Relaxed structures from a DFT study of these cases:
- tetrakis(dimethylamido)zirconium adsorbed on a full inhibitor layer of acetylacetone (enol) (bound by Hacac → C5H7O2* + ½ H2; 2.7 per nm²) on bare Cu(111)
- the reaction [C5H7O2]* + Zr(NMe2)4 → NMe2* + [C5H7O2]Zr(NMe2)3* (Zr(NMe2)4 = tetrakis(dimethylamido)zirconium) at a full inhibitor layer of acetylacetone (enol) (bound by Hacac → C5H7O2* + ½ H2; 2.7 per nm²) on bare Cu(111)
- the reaction Zr(NMe2)4 → Zr(NMe2)3* + NMe2* (Zr(NMe2)4 = tetrakis(dimethylamido)zirconium) at a full inhibitor layer of acetylacetone (enol) (bound by Hacac → C5H7O2* + ½ H2; 2.7 per nm²) on bare Cu(111)
- tetrakis(dimethylamido)zirconium adsorbed on a full inhibitor layer of acetylacetone (enol) (bound by Hacac → C5H7O2* + ½ H2; 2.7 per nm²), less one molecule per cell, on bare Cu(111)
- the reaction [C5H7O2]* + Zr(NMe2)4 → NMe2* + [C5H7O2]Zr(NMe2)3* (Zr(NMe2)4 = tetrakis(dimethylamido)zirconium) at a full inhibitor layer of acetylacetone (enol) (bound by Hacac → C5H7O2* + ½ H2; 2.7 per nm²), less one molecule per cell, on bare Cu(111)
- the reaction Zr(NMe2)4 → Zr(NMe2)3* + NMe2* (Zr(NMe2)4 = tetrakis(dimethylamido)zirconium) at a full inhibitor layer of acetylacetone (enol) (bound by Hacac → C5H7O2* + ½ H2; 2.7 per nm²), less one molecule per cell, on bare Cu(111)

They can include metastable forms and reference structures, such as a clean host or a free molecule. Learned potentials proposed many of the starting structures, and made any amorphous part.

A slab (C28Cu108H52N4O8Zr), relaxed in r2SCAN+rVV10 with the first 54 atoms held:
201
Lattice="13.0813 0 0 -6.5407 11.3288 0 0 0 30" pbc="T T F"
Cu 2.907 0 6
Cu 7.267 0 6
Cu 11.628 0 6
Cu 0.727 1.259 6
Cu 5.087 1.259 6
Cu 9.448 1.259 6
Cu -1.454 2.518 6
Cu 2.907 2.518 6
Cu 7.267 2.518 6
Cu 0.727 3.776 6
Cu 5.087 3.776 6
Cu 9.448 3.776 6
Cu -1.454 5.035 6
Cu 2.907 5.035 6
Cu 7.267 5.035 6
Cu -3.634 6.294 6
Cu 0.727 6.294 6
Cu 5.087 6.294 6
Cu -1.454 7.553 6
Cu 2.907 7.553 6
Cu 7.267 7.553 6
Cu -3.634 8.811 6
Cu 0.727 8.811 6
Cu 5.087 8.811 6
Cu -5.814 10.07 6
Cu -1.453 10.07 6
Cu 2.907 10.07 6
Cu 1.454 0 8.056
Cu 5.814 0 8.056
Cu 10.174 0 8.056
Cu -0.727 1.259 8.056
Cu 3.634 1.259 8.056
Cu 7.994 1.259 8.056
Cu 1.454 2.518 8.056
Cu 5.814 2.518 8.056
Cu 10.174 2.518 8.056
Cu -0.727 3.776 8.056
Cu 3.634 3.776 8.056
Cu 7.994 3.776 8.056
Cu -2.907 5.035 8.056
Cu 1.454 5.035 8.056
Cu 5.814 5.035 8.056
Cu -0.727 6.294 8.056
Cu 3.634 6.294 8.056
Cu 7.994 6.294 8.056
Cu -2.907 7.553 8.056
Cu 1.454 7.553 8.056
Cu 5.814 7.553 8.056
Cu -5.087 8.811 8.056
Cu -0.727 8.811 8.056
Cu 3.634 8.811 8.056
Cu -2.907 10.07 8.056
Cu 1.454 10.07 8.056
Cu 5.814 10.07 8.056
Cu 2.166 1.235 10.102
Cu 6.548 1.225 10.141
Cu 10.896 1.229 10.116
Cu -0.012 2.504 10.084
Cu 4.365 2.501 10.062
Cu 8.704 2.497 10.076
Cu 2.162 3.757 10.088
Cu 6.54 3.764 10.087
Cu 10.9 3.754 10.075
Cu 0.012 5.034 10.133
Cu 4.354 5.028 10.067
Cu 8.71 5.026 10.066
Cu -2.184 6.294 10.072
Cu 2.16 6.289 10.125
Cu 6.557 6.301 10.131
Cu -0.008 7.529 10.113
Cu 4.339 7.538 10.093
Cu 8.694 7.564 10.121
Cu -2.184 8.792 10.12
Cu 2.184 8.788 10.089
Cu 6.542 8.792 10.122
Cu -4.365 10.061 10.096
Cu 0.006 10.089 10.105
Cu 4.36 10.077 10.113
Cu -2.196 11.32 10.097
Cu 2.143 11.312 10.135
Cu 6.522 11.312 10.131
Cu 0.728 8.843 12.046
Cu 0.752 1.225 12.105
Cu 5.079 1.276 12.118
Cu 9.412 1.263 12.107
Cu 2.943 2.502 12.095
Cu 7.255 2.526 12.128
Cu 11.568 2.505 12.107
Cu 0.751 3.764 12.142
Cu 5.081 3.76 12.078
Cu 9.418 3.759 12.066
Cu -1.499 5 12.055
Cu 2.933 4.972 12.087
Cu 7.27 4.998 12.135
Cu 5.078 6.262 12.084
Cu 9.423 6.266 12.058
Cu -3.618 8.761 12.139
Cu 5.061 8.77 12.105
Cu 7.225 10.032 12.121
Cu -1.426 10.079 12.082
Cu 2.884 10.055 12.103
Cu 2.942 0.017 12.151
Cu 0.712 6.272 12.227
Cu 2.93 7.543 12.177
Cu -1.48 7.564 12.163
Cu 5.053 11.301 12.233
Cu 7.246 7.522 12.304
Cu 7.258 0.102 12.532
O 0.032 2.453 13.658
O -4.362 10.106 13.669
O -0.882 6.64 13.908
O 1.93 6.631 13.902
O 11.641 0.016 14.229
H 1.7 9.398 14.158
H -0.733 9.618 14.204
H 10.925 3.33 14.431
O 7.334 7.589 14.37
H -2.773 5.001 14.473
H 4.473 4.515 14.554
H -1.436 11.218 14.569
N 0.654 11.211 14.607
H 2.766 0.963 14.738
H 7.985 5.355 14.666
H 5.655 5.864 14.669
H 2.708 10.781 14.652
C 7.804 4.301 14.849
C 1.754 10.282 14.838
C -0.619 10.54 14.826
C -4.492 10.289 14.948
C 0.146 2.455 14.957
H 1.947 3.565 15.042
C 6.467 3.878 14.996
C 10.293 4.034 14.974
O 6.124 2.663 15.134
C 8.914 3.464 15.092
C 5.366 4.89 15.063
C 1.759 6.975 15.121
C -0.732 7.052 15.11
H 0.492 4.527 15.211
H -2.527 8.178 15.193
H 3.774 7.635 15.25
C 11.891 0.375 15.406
C 2.621 0.21 15.519
O 8.829 2.262 15.492
C 0.954 3.58 15.508
C 7.438 8.119 15.509
C 0.512 7.135 15.742
C -0.44 1.52 15.785
C -1.973 7.485 15.833
C -5.095 9.386 15.804
C 3.007 7.225 15.912
H 1.77 9.88 15.857
H -0.772 10.207 15.867
H 3.593 0.018 15.984
H -2.358 4.134 15.976
H -2.63 6.626 15.998
H 4.091 2.629 16.138
H 5.118 4.996 16.125
H 4.754 9.811 16.187
H 1.967 0.605 16.292
H 3.374 6.269 16.296
C 4.79 10.851 16.512
H 1.054 3.545 16.592
H 7.277 6.297 16.635
Zr 7.14 1.414 16.656
H 5.835 7.3 16.663
C 6.928 7.33 16.692
H 3.761 11.17 16.72
H -0.291 1.663 16.848
H 0.523 7.452 16.775
H 2.839 7.889 16.759
H -1.763 7.958 16.791
H -5.11 9.679 16.846
C 4.109 2.355 17.191
H 0.08 9.617 17.447
H 5.364 10.938 17.434
N 5.185 1.426 17.475
H 3.135 1.923 17.456
H 9.824 2.914 17.546
H 7.235 7.766 17.641
H 4.191 3.283 17.785
H 9.164 4.547 17.778
N 7.752 2.967 17.948
N 1.371 11.216 17.93
C 9.09 3.493 18.106
H 1.669 9.119 18.053
C 0.874 9.88 18.147
H 4.003 0.17 18.708
H 6.904 4.74 18.737
C 4.908 0.798 18.758
H 9.368 1.126 18.83
H 5.872 3.303 18.833
C 6.898 3.647 18.9
C 8.858 0.179 18.991
H 5.741 0.181 19.086
H 3.088 10.722 19.068
H 9.392 3.48 19.166
H 0.465 9.761 19.166
H 4.72 1.548 19.544
H 7.242 3.489 19.936
H 8.361 0.229 19.975

A slab (C28Cu108H52N4O8Zr), relaxed in r2SCAN+rVV10 with the first 54 atoms held:
201
Lattice="13.0813 0 0 -6.5407 11.3288 0 0 0 30" pbc="T T F"
Cu 2.907 0 6
Cu 7.267 0 6
Cu 11.628 0 6
Cu 0.727 1.259 6
Cu 5.087 1.259 6
Cu 9.448 1.259 6
Cu -1.454 2.518 6
Cu 2.907 2.518 6
Cu 7.267 2.518 6
Cu 0.727 3.776 6
Cu 5.087 3.776 6
Cu 9.448 3.776 6
Cu -1.454 5.035 6
Cu 2.907 5.035 6
Cu 7.267 5.035 6
Cu -3.634 6.294 6
Cu 0.727 6.294 6
Cu 5.087 6.294 6
Cu -1.454 7.553 6
Cu 2.907 7.553 6
Cu 7.267 7.553 6
Cu -3.634 8.811 6
Cu 0.727 8.811 6
Cu 5.087 8.811 6
Cu -5.814 10.07 6
Cu -1.453 10.07 6
Cu 2.907 10.07 6
Cu 1.454 0 8.056
Cu 5.814 0 8.056
Cu 10.174 0 8.056
Cu -0.727 1.259 8.056
Cu 3.634 1.259 8.056
Cu 7.994 1.259 8.056
Cu 1.454 2.518 8.056
Cu 5.814 2.518 8.056
Cu 10.174 2.518 8.056
Cu -0.727 3.776 8.056
Cu 3.634 3.776 8.056
Cu 7.994 3.776 8.056
Cu -2.907 5.035 8.056
Cu 1.454 5.035 8.056
Cu 5.814 5.035 8.056
Cu -0.727 6.294 8.056
Cu 3.634 6.294 8.056
Cu 7.994 6.294 8.056
Cu -2.907 7.553 8.056
Cu 1.454 7.553 8.056
Cu 5.814 7.553 8.056
Cu -5.087 8.811 8.056
Cu -0.727 8.811 8.056
Cu 3.634 8.811 8.056
Cu -2.907 10.07 8.056
Cu 1.454 10.07 8.056
Cu 5.814 10.07 8.056
Cu 2.169 1.236 10.102
Cu 6.541 1.238 10.073
Cu 10.902 1.249 10.097
Cu -0.004 2.515 10.104
Cu 4.366 2.512 10.09
Cu 8.725 2.525 10.116
Cu 2.166 3.782 10.131
Cu 6.516 3.763 10.094
Cu 10.881 3.763 10.139
Cu -0.013 5.009 10.106
Cu 4.35 5.011 10.107
Cu 8.728 5.008 10.11
Cu -2.188 6.288 10.088
Cu 2.197 6.275 10.12
Cu 6.544 6.296 10.093
Cu -0.017 7.543 10.089
Cu 4.333 7.541 10.097
Cu 8.714 7.541 10.11
Cu -2.19 8.792 10.114
Cu 2.178 8.782 10.109
Cu 6.541 8.797 10.101
Cu -4.369 10.066 10.108
Cu -0.005 10.06 10.073
Cu 4.357 10.076 10.103
Cu -2.205 11.313 10.107
Cu 2.175 11.312 10.074
Cu 6.529 11.314 10.116
Cu 5.109 1.228 12.105
Cu 9.403 1.215 12.092
Cu 0.767 1.257 12.095
Cu 2.932 2.486 12.064
Cu 7.243 2.485 12.094
Cu 11.574 2.523 12.12
Cu -1.45 5.007 12.107
Cu 7.248 4.997 12.088
Cu 9.402 6.247 12.099
Cu 0.716 6.304 12.053
Cu 5.103 6.309 12.069
Cu -3.59 8.809 12.109
Cu 0.713 8.823 12.114
Cu 5.049 8.797 12.104
Cu -1.429 10.062 12.125
Cu 2.878 10.061 12.133
Cu 7.229 10.058 12.117
Cu 0.722 11.302 12.105
Cu 5.103 3.73 12.184
Cu 0.737 3.77 12.187
Cu 2.917 5.048 12.199
Cu 7.233 7.478 12.181
Cu -1.434 7.571 12.167
Cu 2.889 7.566 12.225
Cu -3.594 11.319 12.204
Cu 5.031 11.265 12.177
Cu 9.411 3.731 12.289
O -0.675 1.254 13.63
O -2.13 6.236 13.69
O 8.043 8.694 13.684
O 4.149 4.559 13.89
O 2.285 0.004 14.107
O 2.531 6.895 14.134
O 0.678 3.783 14.16
O 9.517 3.768 14.342
H 6.413 1.259 14.472
H 6.668 4.262 14.622
H 8.046 0.641 14.702
C -0.523 1.134 14.916
C 4.73 5.079 14.91
C -1.738 6.096 14.92
H 8.501 6.425 14.885
H 0.136 7.09 14.852
C -4.689 8.549 14.924
H 6.026 10.348 14.999
C 3.291 7.115 15.127
C 7.205 1.121 15.235
H -1.246 8.13 15.162
H 2.98 9.21 15.189
H -1.088 10.451 15.16
C -3.886 10.888 15.231
H 4.446 11.075 15.218
C 0.663 3.314 15.323
H 0.551 9.831 15.307
C 10.104 3.969 15.435
C 5.919 4.33 15.424
C -0.812 7.157 15.405
C 4.332 6.263 15.537
H 6.998 7.081 15.501
C 8.084 7.216 15.519
C 5.503 11.182 15.484
H 4.079 1.089 15.61
H 7.535 2.109 15.551
C 0.071 2.087 15.721
H 5.623 3.305 15.659
C -2.123 5.056 15.746
C -4.092 9.56 15.668
C 3.042 8.379 15.901
C -0.241 10.355 15.862
H 9.821 1.97 16.144
C 3.305 0.544 16.161
H 2.457 3.967 16.249
H 1.201 5.184 16.197
N 6.749 0.315 16.336
H 6.372 4.788 16.303
C 1.38 4.123 16.372
H 4.899 6.564 16.409
H 2.069 8.317 16.398
H 2.553 1.277 16.468
C 9.84 2.982 16.548
H -0.614 7.092 16.476
H 8.456 7.106 16.536
H 3.81 8.583 16.646
H 5.626 11.114 16.564
H -1.71 5.07 16.747
H -3.79 9.316 16.68
H -0.566 9.719 16.69
H 0.122 1.85 16.777
H 3.743 0.072 17.041
H 8.853 3.183 16.98
H 10.581 3.046 17.344
H 2.988 11.073 17.334
H 1.098 3.85 17.389
H 4.752 4.102 17.858
H 4.274 2.415 18.02
Zr 6.633 0.827 18.325
C 3.159 11.215 18.402
H 10.566 0.557 18.522
C 4.85 3.217 18.503
H 7.083 4.755 18.588
N 6.231 2.82 18.691
H 3.444 10.241 18.832
H -1.584 8.833 18.887
N 8.518 0.424 19.027
H 0.117 9.318 19.007
C 7.033 3.879 19.255
N -1.251 10.893 19.278
H 8.056 3.533 19.424
C -0.883 9.5 19.417
H -3.343 10.588 19.399
H 4.351 3.45 19.457
H 3.75 0.897 19.783
C -2.536 11.168 19.876
H 6.63 4.232 20.216
C 8.679 0.603 20.455
H -0.866 9.184 20.471
H 9.486 1.314 20.691
H 7.76 0.999 20.905
H -2.551 10.915 20.947
H 2.372 10.986 20.969

A slab (C28Cu108H52N4O8Zr), relaxed in r2SCAN+rVV10 with the first 54 atoms held:
201
Lattice="13.0813 0 0 -6.5407 11.3288 0 0 0 30" pbc="T T F"
Cu 2.907 0 6
Cu 7.267 0 6
Cu 11.628 0 6
Cu 0.727 1.259 6
Cu 5.087 1.259 6
Cu 9.448 1.259 6
Cu -1.454 2.518 6
Cu 2.907 2.518 6
Cu 7.267 2.518 6
Cu 0.727 3.776 6
Cu 5.087 3.776 6
Cu 9.448 3.776 6
Cu -1.454 5.035 6
Cu 2.907 5.035 6
Cu 7.267 5.035 6
Cu -3.634 6.294 6
Cu 0.727 6.294 6
Cu 5.087 6.294 6
Cu -1.454 7.553 6
Cu 2.907 7.553 6
Cu 7.267 7.553 6
Cu -3.634 8.811 6
Cu 0.727 8.811 6
Cu 5.087 8.811 6
Cu -5.814 10.07 6
Cu -1.453 10.07 6
Cu 2.907 10.07 6
Cu 1.454 0 8.056
Cu 5.814 0 8.056
Cu 10.174 0 8.056
Cu -0.727 1.259 8.056
Cu 3.634 1.259 8.056
Cu 7.994 1.259 8.056
Cu 1.454 2.518 8.056
Cu 5.814 2.518 8.056
Cu 10.174 2.518 8.056
Cu -0.727 3.776 8.056
Cu 3.634 3.776 8.056
Cu 7.994 3.776 8.056
Cu -2.907 5.035 8.056
Cu 1.454 5.035 8.056
Cu 5.814 5.035 8.056
Cu -0.727 6.294 8.056
Cu 3.634 6.294 8.056
Cu 7.994 6.294 8.056
Cu -2.907 7.553 8.056
Cu 1.454 7.553 8.056
Cu 5.814 7.553 8.056
Cu -5.087 8.811 8.056
Cu -0.727 8.811 8.056
Cu 3.634 8.811 8.056
Cu -2.907 10.07 8.056
Cu 1.454 10.07 8.056
Cu 5.814 10.07 8.056
Cu 8.72 0 10.107
Cu 2.175 1.255 10.059
Cu 6.54 1.252 10.105
Cu 10.89 1.258 10.123
Cu -0.021 2.513 10.113
Cu 4.356 2.502 10.072
Cu 8.713 2.5 10.136
Cu 2.163 3.77 10.133
Cu 6.538 3.757 10.094
Cu 10.897 3.756 10.127
Cu 4.337 5.021 10.102
Cu 8.71 5.012 10.088
Cu -2.187 6.277 10.066
Cu 2.177 6.271 10.124
Cu 6.554 6.288 10.119
Cu 0.015 7.528 10.103
Cu 4.357 7.537 10.067
Cu 8.713 7.552 10.136
Cu -2.205 8.816 10.124
Cu 2.153 8.797 10.09
Cu 6.536 8.785 10.096
Cu -4.363 10.045 10.099
Cu -0.03 10.036 10.134
Cu 4.345 10.05 10.068
Cu -2.178 11.306 10.098
Cu 6.528 11.318 10.056
Cu 0.012 5.031 10.158
Cu -1.461 7.551 12.033
Cu 2.877 0.015 12.076
Cu 0.745 1.19 12.067
Cu 5.06 1.248 12.116
Cu 2.914 2.469 12.107
Cu 5.049 3.744 12.095
Cu 9.439 3.733 12.109
Cu 7.203 5.049 12.12
Cu -1.405 5.067 12.115
Cu 5.081 6.286 12.108
Cu 9.428 6.299 12.071
Cu 2.962 7.566 12.073
Cu 5.074 8.791 12.12
Cu 2.909 10.03 12.112
Cu 7.239 10.074 12.076
Cu 5.103 11.246 12.071
Cu 0.71 11.296 12.131
Cu 9.42 1.161 12.201
Cu 7.193 2.43 12.178
Cu 11.633 2.447 12.187
Cu 0.744 3.716 12.189
Cu 2.939 4.998 12.209
Cu 0.766 6.296 12.225
Cu 7.219 7.543 12.226
Cu -3.643 8.815 12.216
Cu 0.734 8.821 12.168
Cu -1.464 10.096 12.236
O -2.853 5.089 13.623
O 7.913 3.684 13.679
O 10.363 1.794 13.93
O -0.302 3.165 13.92
O 0.493 7.606 13.915
O 8.318 8.122 13.954
O -2.392 9.593 14.042
O 2.225 5.406 14.054
H 4.294 0.889 14.701
H 2.075 2.398 14.833
H 4.812 5.606 14.824
H 5.871 8.913 14.768
H 3.458 10.576 14.81
C 10.884 1.171 14.919
C -0.04 2.42 14.929
C 10.092 5.147 14.903
C -5.096 8.889 14.927
H 0.714 10.021 14.896
C -3.007 10.257 14.944
C 8.046 3.754 14.956
C 2.754 6.059 15.007
C 1.13 7.946 14.976
H -1.93 6.943 15.225
C 12.159 1.453 15.426
H -0.964 5.49 15.418
C -4.288 9.923 15.415
C 4.226 0.137 15.501
C 10.069 0.074 15.532
H 7.155 1.907 15.463
H 6.045 3.257 15.455
C 2.214 7.249 15.519
C 6.63 8.657 15.522
C 1.296 2.612 15.576
C 9.044 4.511 15.576
C 4.025 5.509 15.586
C -1.947 5.924 15.631
C 0.658 9.207 15.63
H 9.049 0.427 15.7
C 7.057 2.96 15.747
H 6.509 7.592 15.739
H 3.905 4.439 15.777
H -1.289 11.216 15.778
H 1.414 3.663 15.851
H -0.399 9.093 15.885
H -4.691 10.525 16.219
H 12.488 0.879 16.283
H 3.702 0.568 16.353
H 1.433 1.975 16.449
H 2.697 7.686 16.384
H 6.457 9.247 16.422
H 4.34 6.022 16.494
H 1.23 9.467 16.52
H 3.953 11.03 16.463
H 9.047 4.565 16.657
H -2.133 5.955 16.705
H 7.186 3.069 16.823
H 8.883 7.243 17.116
H -2.209 8.724 17.183
H 10.962 3.109 17.283
H -0.062 6.445 17.77
H -0.69 3.931 17.919
C -1.592 3.381 18.208
C -4.208 7.301 18.215
H 1.442 5.708 18.335
C -2.272 8.71 18.282
H 1.202 7.461 18.457
H 8.203 8.131 18.489
H 8.857 3.164 18.607
H 8.426 6.375 18.593
C 0.698 6.488 18.562
H -2.854 9.597 18.576
H -1.266 2.44 18.682
H -1.262 8.823 18.685
N -2.882 7.49 18.763
N 10.658 4.17 19.09
C 9.471 3.444 19.48
Zr -1.929 6.032 19.863
N 0.105 6.326 19.872
H 9.716 2.506 20.004
H 8.847 4.043 20.15
H 1.848 5.63 20.847
C 1.079 6.413 20.933
H 1.603 7.381 20.926
H -4.12 7.625 21.699
N -2.712 6.086 21.754
H 0.596 6.305 21.906
H -1.426 4.453 22.083
C -3.745 6.867 22.389
C -2.184 5.047 22.613
H 8.488 6.241 22.706
H 10.115 4.346 22.943
H -3.372 7.381 23.288
H -1.704 5.457 23.514

A slab (C28Cu108H52N4O8Zr), relaxed in r2SCAN+rVV10 with the first 54 atoms held:
201
Lattice="13.0813 0 0 -6.5407 11.3288 0 0 0 30" pbc="T T F"
Cu 2.907 0 6
Cu 7.267 0 6
Cu 11.628 0 6
Cu 0.727 1.259 6
Cu 5.087 1.259 6
Cu 9.448 1.259 6
Cu -1.454 2.518 6
Cu 2.907 2.518 6
Cu 7.267 2.518 6
Cu 0.727 3.776 6
Cu 5.087 3.776 6
Cu 9.448 3.776 6
Cu -1.454 5.035 6
Cu 2.907 5.035 6
Cu 7.267 5.035 6
Cu -3.634 6.294 6
Cu 0.727 6.294 6
Cu 5.087 6.294 6
Cu -1.454 7.553 6
Cu 2.907 7.553 6
Cu 7.267 7.553 6
Cu -3.634 8.811 6
Cu 0.727 8.811 6
Cu 5.087 8.811 6
Cu -5.814 10.07 6
Cu -1.453 10.07 6
Cu 2.907 10.07 6
Cu 1.454 0 8.056
Cu 5.814 0 8.056
Cu 10.174 0 8.056
Cu -0.727 1.259 8.056
Cu 3.634 1.259 8.056
Cu 7.994 1.259 8.056
Cu 1.454 2.518 8.056
Cu 5.814 2.518 8.056
Cu 10.174 2.518 8.056
Cu -0.727 3.776 8.056
Cu 3.634 3.776 8.056
Cu 7.994 3.776 8.056
Cu -2.907 5.035 8.056
Cu 1.454 5.035 8.056
Cu 5.814 5.035 8.056
Cu -0.727 6.294 8.056
Cu 3.634 6.294 8.056
Cu 7.994 6.294 8.056
Cu -2.907 7.553 8.056
Cu 1.454 7.553 8.056
Cu 5.814 7.553 8.056
Cu -5.087 8.811 8.056
Cu -0.727 8.811 8.056
Cu 3.634 8.811 8.056
Cu -2.907 10.07 8.056
Cu 1.454 10.07 8.056
Cu 5.814 10.07 8.056
Cu 2.175 1.256 10.059
Cu 6.54 1.25 10.107
Cu 10.889 1.256 10.125
Cu -0.02 2.513 10.112
Cu 4.356 2.501 10.074
Cu 8.71 2.496 10.134
Cu 2.165 3.772 10.138
Cu 6.538 3.757 10.096
Cu 10.897 3.754 10.122
Cu 4.337 5.021 10.106
Cu 8.708 5.011 10.085
Cu -2.188 6.277 10.06
Cu 2.181 6.269 10.126
Cu 6.553 6.287 10.121
Cu 0.015 7.531 10.098
Cu 4.357 7.538 10.069
Cu 8.711 7.553 10.13
Cu -2.206 8.818 10.122
Cu 2.154 8.796 10.091
Cu 6.536 8.786 10.098
Cu -4.364 10.047 10.1
Cu -0.029 10.035 10.138
Cu 4.345 10.05 10.07
Cu -2.178 11.305 10.101
Cu 2.18 11.327 10.109
Cu 6.527 11.317 10.056
Cu 0.015 5.03 10.152
Cu -1.461 7.551 12.026
Cu 2.878 0.013 12.079
Cu 0.744 1.189 12.062
Cu 5.059 1.246 12.12
Cu 2.913 2.469 12.107
Cu 5.047 3.744 12.096
Cu 9.43 3.723 12.098
Cu 7.202 5.05 12.126
Cu -1.4 5.067 12.1
Cu 5.08 6.287 12.112
Cu 9.424 6.305 12.06
Cu 2.964 7.562 12.076
Cu 5.076 8.791 12.124
Cu 2.912 10.031 12.115
Cu 7.238 10.075 12.08
Cu 5.104 11.246 12.076
Cu 0.712 11.295 12.134
Cu 9.423 1.162 12.209
Cu 7.194 2.429 12.18
Cu 11.633 2.445 12.186
Cu 0.743 3.719 12.193
Cu 2.935 5.005 12.228
Cu 0.762 6.295 12.204
Cu 7.218 7.546 12.228
Cu -3.646 8.819 12.209
Cu 0.738 8.82 12.178
Cu -1.46 10.092 12.24
O -2.864 5.068 13.564
O 7.889 3.692 13.689
O -0.311 3.143 13.918
O 0.585 7.55 13.906
O 10.322 1.811 13.954
O 8.366 8.107 13.953
O -2.328 9.552 14.046
O 2.331 5.343 14.12
H 4.371 0.826 14.712
H 1.971 1.832 14.746
C -2.97 5.152 14.849
H 5.957 9.008 14.827
H 3.445 10.591 14.809
C -0.051 2.383 14.917
H 4.884 5.56 14.938
H 0.692 9.937 14.941
C 10.835 1.197 14.953
C 8.075 3.75 14.959
C 1.167 7.872 15.004
C -5.018 8.838 14.963
C -2.92 10.193 14.978
H -0.938 5.651 15.138
C 2.822 6.009 15.081
H -2.05 7.007 15.232
H 7.193 1.892 15.435
C 1.349 2.414 15.443
H 1.731 3.434 15.421
C 4.309 0.083 15.521
C 10.032 0.078 15.545
C 12.106 1.483 15.467
C 9.084 4.52 15.549
C -1.916 5.956 15.523
C 6.698 8.631 15.547
C -4.181 9.832 15.485
H 6.109 3.256 15.594
C 2.235 7.182 15.586
H 9.004 0.407 15.71
C 4.091 5.487 15.695
H 6.508 7.561 15.661
C 0.645 9.112 15.663
C 7.137 2.929 15.784
H -1.203 11.172 15.796
H 3.973 4.425 15.925
H -0.414 8.966 15.893
H 12.44 0.896 16.313
H -4.567 10.414 16.312
H 3.787 0.521 16.371
H 1.434 1.975 16.437
H 2.67 7.615 16.477
H 6.565 9.143 16.5
H 3.916 11.026 16.474
H 9.104 4.595 16.629
H -1.943 5.863 16.608
H 4.393 6.033 16.589
H 1.191 9.375 16.568
H 7.353 2.979 16.85
H 0.244 4.776 17.02
H 8.796 7.101 16.982
H 7.138 5.389 17.648
H 10.311 2.813 17.694
H -0.373 3.394 17.937
H -0.165 7.081 17.902
C 0.053 4.397 18.035
C -4.032 7.179 18.049
H -2.997 7.528 18.111
H 9.089 1.679 18.28
C 10.049 2.156 18.535
H 1.033 4.303 18.53
H 8.406 7.962 18.479
H 10.812 1.362 18.564
C 7.498 5.484 18.686
N 8.878 5.916 18.737
N -0.836 5.267 18.771
C -0.295 6.605 18.888
H 7.375 4.514 19.176
H 6.833 6.204 19.188
H 0.689 6.608 19.381
H -0.957 7.245 19.483
Zr -2.666 4.892 19.665
N 9.979 2.888 19.782
H 8.626 1.585 20.753
C 9.616 2.046 20.896
H 10.334 1.224 21.037
N -2.644 5.656 21.569
H 8.781 6.925 21.61
H 9.584 2.629 21.818
H -0.89 4.516 21.818
C -3.468 6.625 22.248
C -1.51 5.235 22.368
H -2.899 7.53 22.515
H -0.861 6.081 22.644
H 9.199 6.221 23.184
H -1.827 4.744 23.301
